Relaxed structures: Cmcm DyCl3(021) on P63/mmc MoSe2(0001)

3 cells of DyCl3(021) on 12 of MoSe2(0001), with [31-2] along [1-100]; the film is strained by +1.2% and −3.8% in the plane and +2.3% along its normal. The learned potential PET-MAD placed the film on the substrate, for up to three pairs of terminations. DFT then relaxed up to 6 Å on each side of the interface, with the rest of the substrate held and the rest of the film rigid, and the same atoms of each slab alone.

The interface (72 Cl, 24 Dy, 48 Mo and 96 Se atoms), relaxed in r2SCAN+rVV10:
240
Lattice="0 11.466 0 -9.9299 -5.733 0 0 0 60.48" pbc="T T F"
Se -9.925 -1.911 6.944
Se -6.615 -1.911 6.944
Se -8.27 0.955 6.944
Se -4.96 0.955 6.944
Se -1.65 0.955 6.944
Se -9.925 3.822 6.944
Se -6.615 3.822 6.944
Se -3.305 3.822 6.944
Se -8.27 6.688 6.944
Se -4.96 6.688 6.944
Se -1.65 6.688 6.944
Se -3.305 9.555 6.944
Mo -9.927 -3.823 8.599
Mo -8.272 -0.956 8.599
Mo -4.962 -0.956 8.599
Mo -9.927 1.91 8.599
Mo -6.617 1.91 8.599
Mo -3.307 1.91 8.599
Mo -8.272 4.777 8.599
Mo -4.962 4.777 8.599
Mo -1.652 4.777 8.599
Mo -6.617 7.643 8.599
Mo -3.307 7.643 8.599
Mo -1.652 10.51 8.599
Se -9.928 -1.912 10.248
Se -6.617 -1.912 10.248
Se -8.273 0.954 10.248
Se -4.963 0.954 10.248
Se -1.653 0.954 10.248
Se -9.928 3.821 10.248
Se -6.617 3.821 10.248
Se -3.308 3.821 10.248
Se -8.273 6.687 10.248
Se -4.963 6.687 10.248
Se -1.653 6.687 10.248
Se -3.308 9.554 10.248
Se -6.62 -3.822 13.533
Se -8.275 -0.955 13.533
Se -4.965 -0.956 13.533
Se -1.655 -0.956 13.533
Se -6.62 1.911 13.533
Se -3.31 1.911 13.533
Se 0 1.911 13.533
Se -8.275 4.778 13.533
Se -4.965 4.777 13.533
Se -1.655 4.777 13.533
Se -3.31 7.644 13.533
Se 0 7.644 13.533
Mo -8.275 -4.777 15.192
Mo -6.62 -1.911 15.192
Mo -3.31 -1.911 15.192
Mo -8.275 0.956 15.192
Mo -4.965 0.956 15.192
Mo -1.655 0.956 15.192
Mo -6.62 3.822 15.192
Mo -3.31 3.822 15.192
Mo 0 3.822 15.192
Mo -4.965 6.688 15.192
Mo -1.655 6.688 15.192
Mo 0 9.555 15.192
Se -6.62 -3.822 16.851
Se -8.275 -0.955 16.851
Se -4.965 -0.956 16.851
Se -1.655 -0.956 16.851
Se -6.62 1.911 16.851
Se -3.31 1.911 16.851
Se 0 1.911 16.851
Se -8.275 4.778 16.851
Se -4.965 4.777 16.851
Se -1.655 4.777 16.851
Se -3.31 7.644 16.851
Se 0 7.644 16.851
Se -8.275 -4.777 20.096
Se -6.62 -1.911 20.096
Se -3.31 -1.911 20.096
Se -8.275 0.956 20.096
Se -4.965 0.956 20.096
Se -1.655 0.956 20.096
Se -6.62 3.822 20.096
Se -3.31 3.822 20.096
Se 0 3.822 20.096
Se -4.965 6.688 20.096
Se -1.655 6.688 20.096
Se 0 9.555 20.096
Mo -6.62 -3.822 21.755
Mo -8.275 -0.955 21.755
Mo -4.965 -0.956 21.755
Mo -1.655 -0.956 21.755
Mo -6.62 1.911 21.755
Mo -3.31 1.911 21.755
Mo 0 1.911 21.755
Mo -8.275 4.778 21.755
Mo -4.965 4.777 21.755
Mo -1.655 4.777 21.755
Mo -3.31 7.644 21.755
Mo 0 7.644 21.755
Se -8.275 -4.777 23.414
Se -6.62 -1.911 23.414
Se -3.31 -1.911 23.414
Se -8.275 0.956 23.414
Se -4.965 0.956 23.414
Se -1.655 0.956 23.414
Se -6.62 3.822 23.414
Se -3.31 3.822 23.414
Se 0 3.822 23.414
Se -4.965 6.688 23.414
Se -1.655 6.688 23.414
Se 0 9.555 23.414
Se -0.013 1.911 26.646
Se -8.277 -0.957 26.664
Se -4.972 -0.961 26.672
Se -6.626 1.901 26.673
Se -3.327 1.906 26.665
Se -8.276 4.761 26.652
Se -4.969 4.767 26.667
Se -1.67 4.777 26.665
Se -6.624 7.637 26.656
Se -3.316 7.64 26.668
Se -0.005 7.627 26.666
Se -1.664 10.499 26.657
Mo -6.631 -1.921 28.322
Mo -8.281 0.947 28.33
Mo -4.973 0.949 28.331
Mo -1.665 0.952 28.306
Mo -6.625 3.815 28.323
Mo -3.317 3.814 28.327
Mo -0.008 3.823 28.309
Mo -8.289 6.676 28.3
Mo -4.971 6.678 28.319
Mo -1.664 6.684 28.327
Mo -3.317 9.548 28.326
Mo 0 9.544 28.309
Se -0.011 1.915 29.946
Se -8.285 -0.969 29.984
Se -4.977 -0.966 29.982
Se -6.628 1.906 29.988
Se -3.309 1.9 29.985
Se -8.284 4.773 29.969
Se -4.973 4.772 29.983
Se -1.659 4.77 29.98
Se -6.644 7.619 29.952
Se -3.321 7.638 29.984
Se -0.008 7.642 29.982
Se -1.643 10.508 29.955
Cl -9.416 -4.931 33.116
Cl -6.122 -2.917 33.113
Cl -2.874 -1.052 33.107
Cl -0.976 3.378 34.424
Cl -7.629 -0.416 34.498
Cl -4.288 1.509 34.486
Dy -1.679 0.77 34.648
Dy -8.296 -3.045 34.656
Dy -5.012 -1.092 34.701
Cl -6.875 5.985 35.213
Cl -3.588 7.908 35.233
Cl -0.277 9.792 35.212
Cl -9.69 -4.463 36.573
Cl -6.393 -2.552 36.596
Cl -3.058 -0.627 36.592
Cl -8.948 1.904 37.005
Cl -5.639 3.815 37.005
Cl -2.329 5.725 37.001
Dy -8.297 4.598 37.17
Dy -4.988 6.513 37.18
Dy -1.68 8.422 37.18
Cl -6.01 0.639 37.949
Cl -9.323 -1.27 37.953
Cl -2.702 2.554 37.953
Cl -7.17 6.455 38.694
Cl -3.856 8.373 38.7
Cl -0.54 10.283 38.693
Dy -8.196 0.603 39.457
Dy -4.886 2.514 39.457
Dy -1.576 4.425 39.457
Cl -7.54 3.29 39.605
Cl -4.23 5.201 39.605
Cl -0.92 7.112 39.605
Cl -6.823 -1.779 40.121
Cl -3.513 0.131 40.121
Cl -0.203 2.042 40.121
Cl -9.62 -0.747 41.431
Cl -6.31 1.164 41.431
Cl -3 3.075 41.431
Cl -8.903 5.649 41.946
Cl -5.593 7.56 41.946
Cl -2.283 9.471 41.946
Dy -8.245 -3.131 42.095
Dy -4.934 -1.22 42.095
Dy -1.625 0.691 42.095
Cl -9.289 2.496 42.905
Cl -5.979 4.407 42.905
Cl -2.669 6.318 42.905
Cl -7.122 -1.255 43.596
Cl -3.812 0.656 43.596
Cl -0.502 2.567 43.596
Dy -8.165 4.371 44.408
Dy -4.855 6.282 44.408
Dy -1.545 8.193 44.408
Cl -7.508 7.057 44.556
Cl -4.199 8.968 44.556
Cl -0.889 10.879 44.556
Cl -6.791 1.988 45.071
Cl -3.481 3.899 45.071
Cl -0.171 5.81 45.071
Cl -9.589 3.021 46.382
Cl -6.279 4.932 46.382
Cl -2.969 6.843 46.382
Cl -8.871 -2.049 46.896
Cl -5.561 -0.138 46.896
Cl -2.252 1.773 46.896
Dy -8.213 0.636 47.046
Dy -4.903 2.547 47.046
Dy -1.593 4.458 47.046
Cl -9.239 -5.233 47.84
Cl -5.929 -3.322 47.84
Cl -2.619 -1.411 47.84
Cl -7.085 2.504 48.545
Cl -3.775 4.415 48.545
Cl -0.465 6.325 48.545
Dy -8.106 -3.373 49.349
Dy -4.796 -1.462 49.349
Dy -1.486 0.449 49.349
Cl -7.453 -0.681 49.517
Cl -4.144 1.23 49.517
Cl -0.833 3.141 49.517
Cl -6.72 5.69 49.978
Cl -3.41 7.601 49.978
Cl -0.1 9.512 49.978
Cl -9.522 -4.748 51.334
Cl -6.212 -2.837 51.334
Cl -2.902 -0.926 51.334
Dy -8.107 4.269 51.908
Dy -4.797 6.18 51.908
Dy -1.487 8.091 51.908
Cl -8.8 1.645 52.042
Cl -5.49 3.556 52.042
Cl -2.18 5.467 52.042
Cl -6.934 6.06 53.524
Cl -3.624 7.971 53.524
Cl -0.314 9.882 53.524

The strained slab of Cmcm DyCl3(021) alone (72 Cl and 24 Dy atoms), relaxed in r2SCAN+rVV10:
96
Lattice="0 11.466 0 -9.9299 -5.733 0 0 0 33.6" pbc="T T F"
Cl -9.472 -4.826 6.527
Cl -6.164 -2.916 6.527
Cl -2.853 -1.006 6.526
Cl -7.6 -0.417 8.022
Cl -4.29 1.492 8.02
Cl -0.982 3.404 8.019
Dy -8.298 -3.04 8.146
Dy -4.987 -1.132 8.148
Dy -1.676 0.778 8.147
Cl -6.88 5.967 8.718
Cl -3.573 7.881 8.72
Cl -0.26 9.791 8.72
Cl -9.68 -4.469 10.074
Cl -6.37 -2.559 10.074
Cl -3.059 -0.648 10.075
Cl -8.947 1.903 10.539
Cl -5.636 3.812 10.537
Cl -2.327 5.723 10.538
Dy -8.292 4.594 10.701
Dy -4.983 6.504 10.701
Dy -1.674 8.416 10.705
Cl -9.316 -1.283 11.505
Cl -6.006 0.626 11.506
Cl -2.696 2.538 11.506
Cl -7.157 6.454 12.213
Cl -3.849 8.364 12.215
Cl -0.538 10.275 12.213
Dy -8.185 0.581 13.007
Dy -4.875 2.492 13.007
Dy -1.565 4.403 13.007
Cl -7.529 3.268 13.155
Cl -4.219 5.179 13.155
Cl -0.909 7.09 13.155
Cl -6.811 -1.802 13.671
Cl -3.501 0.109 13.671
Cl -0.191 2.02 13.671
Cl -9.609 -0.769 14.981
Cl -6.299 1.142 14.981
Cl -2.989 3.053 14.981
Cl -8.892 5.627 15.495
Cl -5.582 7.538 15.495
Cl -2.272 9.449 15.495
Dy -8.233 -3.154 15.645
Dy -4.923 -1.243 15.645
Dy -1.613 0.668 15.645
Cl -9.277 2.474 16.455
Cl -5.967 4.385 16.455
Cl -2.658 6.296 16.455
Cl -7.11 -1.278 17.146
Cl -3.8 0.634 17.146
Cl -0.49 2.545 17.146
Dy -8.153 4.348 17.958
Dy -4.843 6.259 17.958
Dy -1.533 8.17 17.958
Cl -7.497 7.035 18.106
Cl -4.187 8.946 18.106
Cl -0.877 10.857 18.106
Cl -6.78 1.965 18.621
Cl -3.47 3.876 18.621
Cl -0.16 5.788 18.621
Cl -9.577 2.998 19.931
Cl -6.267 4.909 19.931
Cl -2.957 6.82 19.931
Cl -8.86 -2.072 20.446
Cl -5.55 -0.161 20.446
Cl -2.24 1.75 20.446
Dy -8.202 0.614 20.596
Dy -4.892 2.525 20.596
Dy -1.582 4.436 20.596
Cl -9.228 -5.256 21.39
Cl -5.918 -3.345 21.39
Cl -2.608 -1.434 21.39
Cl -7.073 2.481 22.095
Cl -3.763 4.392 22.095
Cl -0.453 6.303 22.095
Dy -8.095 -3.395 22.899
Dy -4.785 -1.484 22.899
Dy -1.475 0.427 22.899
Cl -7.442 -0.703 23.067
Cl -4.132 1.208 23.067
Cl -0.822 3.119 23.067
Cl -6.708 5.667 23.528
Cl -3.398 7.579 23.528
Cl -0.089 9.49 23.528
Cl -9.511 -4.771 24.884
Cl -6.201 -2.86 24.884
Cl -2.891 -0.949 24.884
Dy -8.096 4.246 25.458
Dy -4.786 6.157 25.458
Dy -1.476 8.068 25.458
Cl -8.789 1.623 25.592
Cl -5.479 3.534 25.592
Cl -2.169 5.445 25.592
Cl -6.923 6.038 27.074
Cl -3.613 7.949 27.074
Cl -0.303 9.86 27.074

The interface (72 Cl, 24 Dy, 48 Mo and 96 Se atoms), relaxed in r2SCAN+rVV10:
240
Lattice="0 11.466 0 -9.9299 -5.733 0 0 0 60.48" pbc="T T F"
Se -9.925 -1.911 7.054
Se -6.615 -1.911 7.054
Se -8.27 0.955 7.054
Se -4.96 0.955 7.054
Se -1.65 0.955 7.054
Se -9.925 3.822 7.054
Se -6.615 3.822 7.054
Se -3.305 3.822 7.054
Se -8.27 6.688 7.054
Se -4.96 6.688 7.054
Se -1.65 6.688 7.054
Se -3.305 9.555 7.054
Mo -9.927 -3.823 8.709
Mo -8.272 -0.956 8.709
Mo -4.962 -0.956 8.709
Mo -9.927 1.91 8.709
Mo -6.617 1.91 8.709
Mo -3.307 1.91 8.709
Mo -8.272 4.777 8.709
Mo -4.962 4.777 8.709
Mo -1.652 4.777 8.709
Mo -6.617 7.643 8.709
Mo -3.307 7.643 8.709
Mo -1.652 10.51 8.709
Se -9.928 -1.912 10.358
Se -6.617 -1.912 10.358
Se -8.273 0.954 10.358
Se -4.963 0.954 10.358
Se -1.653 0.954 10.358
Se -9.928 3.821 10.358
Se -6.617 3.821 10.358
Se -3.308 3.821 10.358
Se -8.273 6.687 10.358
Se -4.963 6.687 10.358
Se -1.653 6.687 10.358
Se -3.308 9.554 10.358
Se -6.62 -3.822 13.642
Se -8.275 -0.955 13.642
Se -4.965 -0.956 13.642
Se -1.655 -0.956 13.642
Se -6.62 1.911 13.642
Se -3.31 1.911 13.642
Se 0 1.911 13.642
Se -8.275 4.778 13.642
Se -4.965 4.777 13.642
Se -1.655 4.777 13.642
Se -3.31 7.644 13.642
Se 0 7.644 13.642
Mo -8.275 -4.777 15.302
Mo -6.62 -1.911 15.302
Mo -3.31 -1.911 15.302
Mo -8.275 0.956 15.302
Mo -4.965 0.956 15.302
Mo -1.655 0.956 15.302
Mo -6.62 3.822 15.302
Mo -3.31 3.822 15.302
Mo 0 3.822 15.302
Mo -4.965 6.688 15.302
Mo -1.655 6.688 15.302
Mo 0 9.555 15.302
Se -6.62 -3.822 16.961
Se -8.275 -0.955 16.961
Se -4.965 -0.956 16.961
Se -1.655 -0.956 16.961
Se -6.62 1.911 16.961
Se -3.31 1.911 16.961
Se 0 1.911 16.961
Se -8.275 4.778 16.961
Se -4.965 4.777 16.961
Se -1.655 4.777 16.961
Se -3.31 7.644 16.961
Se 0 7.644 16.961
Se -8.275 -4.777 20.205
Se -6.62 -1.911 20.205
Se -3.31 -1.911 20.205
Se -8.275 0.956 20.205
Se -4.965 0.956 20.205
Se -1.655 0.956 20.205
Se -6.62 3.822 20.205
Se -3.31 3.822 20.205
Se 0 3.822 20.205
Se -4.965 6.688 20.205
Se -1.655 6.688 20.205
Se 0 9.555 20.205
Mo -6.62 -3.822 21.865
Mo -8.275 -0.955 21.865
Mo -4.965 -0.956 21.865
Mo -1.655 -0.956 21.865
Mo -6.62 1.911 21.865
Mo -3.31 1.911 21.865
Mo 0 1.911 21.865
Mo -8.275 4.778 21.865
Mo -4.965 4.777 21.865
Mo -1.655 4.777 21.865
Mo -3.31 7.644 21.865
Mo 0 7.644 21.865
Se -8.275 -4.777 23.524
Se -6.62 -1.911 23.524
Se -3.31 -1.911 23.524
Se -8.275 0.956 23.524
Se -4.965 0.956 23.524
Se -1.655 0.956 23.524
Se -6.62 3.822 23.524
Se -3.31 3.822 23.524
Se 0 3.822 23.524
Se -4.965 6.688 23.524
Se -1.655 6.688 23.524
Se 0 9.555 23.524
Se -9.923 -3.843 26.778
Se -8.268 -0.985 26.766
Se -4.954 -0.984 26.767
Se -6.611 1.889 26.75
Se -3.295 1.895 26.771
Se -8.269 4.768 26.763
Se -4.954 4.763 26.767
Se -1.648 4.757 26.776
Se -6.613 7.623 26.776
Se -3.304 7.625 26.775
Se 0 7.629 26.76
Se -1.654 10.498 26.773
Mo -9.92 -1.933 28.431
Mo -6.61 -1.931 28.429
Mo -8.27 0.934 28.407
Mo -4.954 0.932 28.412
Mo -1.647 0.938 28.436
Mo -9.921 3.81 28.418
Mo -6.616 3.803 28.41
Mo -3.307 3.802 28.431
Mo -8.267 6.67 28.435
Mo -4.959 6.671 28.432
Mo -1.648 6.673 28.428
Mo -3.302 9.533 28.434
Se -6.613 1.881 30.04
Se -9.921 -3.84 30.096
Se -8.262 -0.968 30.081
Se -4.957 -0.971 30.085
Se -9.914 1.905 30.063
Se -3.312 1.889 30.088
Se -8.265 4.752 30.082
Se -4.974 4.754 30.076
Se -1.646 4.759 30.077
Se -6.611 7.627 30.093
Se -3.3 7.622 30.093
Se -1.644 10.489 30.088
Cl -0.075 6.14 33.141
Cl -3.393 4.255 33.159
Cl -6.784 2.511 33.288
Cl -5.23 -0.199 34.34
Cl -8.5 -2.159 34.383
Cl -1.904 1.655 34.38
Dy -1.214 4.304 34.749
Dy -7.852 0.525 34.777
Dy -4.548 2.436 34.786
Cl -8.832 6.03 35.326
Cl -5.512 7.96 35.324
Cl -2.228 9.858 35.331
Cl -0.095 6.168 36.339
Cl -6.686 2.311 36.427
Cl -3.378 4.266 36.353
Dy -7.688 -3.587 36.839
Dy -1.07 0.235 36.845
Dy -4.382 -1.673 36.862
Cl -7.037 -0.9 37.044
Cl -3.724 1.013 37.05
Cl -0.414 2.925 37.045
Cl -9.643 3.61 37.54
Cl -6.326 5.524 37.538
Cl -3.021 7.437 37.546
Cl -9.108 -4.95 38.822
Cl -5.804 -3.039 38.828
Cl -2.488 -1.125 38.831
Cl -8.385 1.435 39.35
Cl -5.075 3.346 39.35
Cl -1.765 5.257 39.35
Dy -7.726 4.12 39.5
Dy -4.416 6.032 39.5
Dy -1.106 7.942 39.5
Cl -8.77 -1.718 40.31
Cl -5.46 0.193 40.31
Cl -2.151 2.104 40.31
Cl -9.913 4.086 41.001
Cl -6.603 5.997 41.001
Cl -3.293 7.908 41.001
Dy -7.646 0.157 41.813
Dy -4.336 2.068 41.813
Dy -1.026 3.979 41.813
Cl -6.99 2.843 41.96
Cl -3.68 4.754 41.96
Cl -0.37 6.665 41.96
Cl -9.583 -4.137 42.476
Cl -6.273 -2.226 42.476
Cl -2.963 -0.315 42.476
Cl -9.07 -1.194 43.786
Cl -5.76 0.717 43.786
Cl -2.45 2.628 43.786
Cl -8.353 5.202 44.301
Cl -5.043 7.113 44.301
Cl -1.733 9.024 44.301
Dy -7.695 -3.578 44.45
Dy -4.385 -1.667 44.45
Dy -1.075 0.244 44.45
Cl -8.739 2.049 45.26
Cl -5.429 3.96 45.26
Cl -2.119 5.871 45.26
Cl -9.882 -3.613 45.952
Cl -6.572 -1.702 45.952
Cl -3.262 0.209 45.952
Dy -7.615 3.924 46.763
Dy -4.305 5.835 46.763
Dy -0.995 7.746 46.763
Cl -6.959 6.611 46.911
Cl -3.649 8.522 46.911
Cl -0.339 10.433 46.911
Cl -9.551 -0.37 47.427
Cl -6.241 1.541 47.427
Cl -2.931 3.452 47.427
Cl -9.035 2.556 48.723
Cl -5.725 4.467 48.723
Cl -2.415 6.378 48.723
Cl -8.304 -2.532 49.256
Cl -4.994 -0.621 49.256
Cl -1.684 1.29 49.256
Dy -7.658 0.175 49.411
Dy -4.348 2.086 49.411
Dy -1.038 3.997 49.411
Cl -8.633 5.683 50.19
Cl -5.323 7.594 50.19
Cl -2.013 9.505 50.19
Cl -9.846 0.144 50.894
Cl -6.536 2.055 50.894
Cl -3.226 3.966 50.894
Dy -7.553 -3.831 51.678
Dy -4.244 -1.92 51.678
Dy -0.934 -0.009 51.678
Cl -6.893 -1.152 51.912
Cl -3.583 0.759 51.912
Cl -0.273 2.67 51.912
Cl -8.782 5.94 53.411
Cl -5.472 7.851 53.411
Cl -2.162 9.762 53.411

The strained slab of Cmcm DyCl3(021) alone (72 Cl and 24 Dy atoms), relaxed in r2SCAN+rVV10:
96
Lattice="0 11.466 0 -9.9299 -5.733 0 0 0 33.6" pbc="T T F"
Cl -9.855 0.173 6.537
Cl -6.546 2.084 6.538
Cl -3.236 3.996 6.538
Cl -8.438 -2.284 8.037
Cl -5.128 -0.372 8.037
Cl -1.819 1.539 8.036
Dy -7.778 0.395 8.262
Dy -4.468 2.306 8.261
Dy -1.158 4.217 8.262
Cl -8.8 5.981 9.041
Cl -5.49 7.892 9.041
Cl -2.18 9.804 9.04
Cl -6.702 2.354 9.753
Cl -3.392 4.264 9.753
Cl -0.082 6.175 9.753
Dy -7.681 -3.6 10.527
Dy -4.371 -1.689 10.527
Dy -1.061 0.223 10.527
Cl -7.038 -0.891 10.667
Cl -3.728 1.02 10.666
Cl -0.418 2.931 10.667
Cl -9.62 3.578 11.224
Cl -6.31 5.489 11.224
Cl -3 7.4 11.224
Cl -9.107 -4.954 12.496
Cl -5.797 -3.043 12.496
Cl -2.487 -1.132 12.496
Cl -8.372 1.41 13.023
Cl -5.062 3.321 13.023
Cl -1.752 5.232 13.023
Dy -7.713 4.096 13.172
Dy -4.404 6.007 13.172
Dy -1.093 7.918 13.172
Cl -8.758 -1.743 13.982
Cl -5.448 0.168 13.982
Cl -2.138 2.079 13.982
Cl -9.9 4.061 14.674
Cl -6.59 5.972 14.674
Cl -3.281 7.883 14.674
Dy -7.634 0.132 15.485
Dy -4.324 2.043 15.485
Dy -1.014 3.954 15.485
Cl -6.977 2.819 15.633
Cl -3.667 4.73 15.633
Cl -0.357 6.641 15.633
Cl -9.57 -4.162 16.148
Cl -6.26 -2.251 16.148
Cl -2.95 -0.34 16.148
Cl -9.058 -1.218 17.459
Cl -5.748 0.693 17.459
Cl -2.438 2.604 17.459
Cl -8.34 5.178 17.973
Cl -5.03 7.089 17.973
Cl -1.72 9 17.973
Dy -7.682 -3.603 18.123
Dy -4.372 -1.692 18.123
Dy -1.062 0.219 18.123
Cl -8.726 2.025 18.933
Cl -5.416 3.936 18.933
Cl -2.106 5.847 18.933
Cl -9.869 -3.637 19.624
Cl -6.559 -1.726 19.624
Cl -3.249 0.185 19.624
Dy -7.602 3.899 20.435
Dy -4.292 5.811 20.435
Dy -0.982 7.721 20.435
Cl -6.946 6.586 20.583
Cl -3.636 8.497 20.583
Cl -0.326 10.408 20.583
Cl -9.539 -0.394 21.099
Cl -6.229 1.517 21.099
Cl -2.919 3.428 21.099
Cl -9.022 2.532 22.396
Cl -5.712 4.443 22.396
Cl -2.402 6.354 22.396
Cl -8.291 -2.557 22.928
Cl -4.981 -0.645 22.928
Cl -1.671 1.266 22.928
Dy -7.646 0.15 23.083
Dy -4.336 2.061 23.083
Dy -1.026 3.972 23.083
Cl -8.62 5.658 23.862
Cl -5.31 7.569 23.862
Cl -2 9.48 23.862
Cl -9.833 0.119 24.567
Cl -6.523 2.03 24.567
Cl -3.213 3.941 24.567
Dy -7.541 -3.856 25.35
Dy -4.231 -1.945 25.35
Dy -0.921 -0.034 25.35
Cl -6.88 -1.177 25.584
Cl -3.57 0.734 25.584
Cl -0.26 2.645 25.584
Cl -8.77 5.915 27.083
Cl -5.46 7.826 27.083
Cl -2.15 9.737 27.083
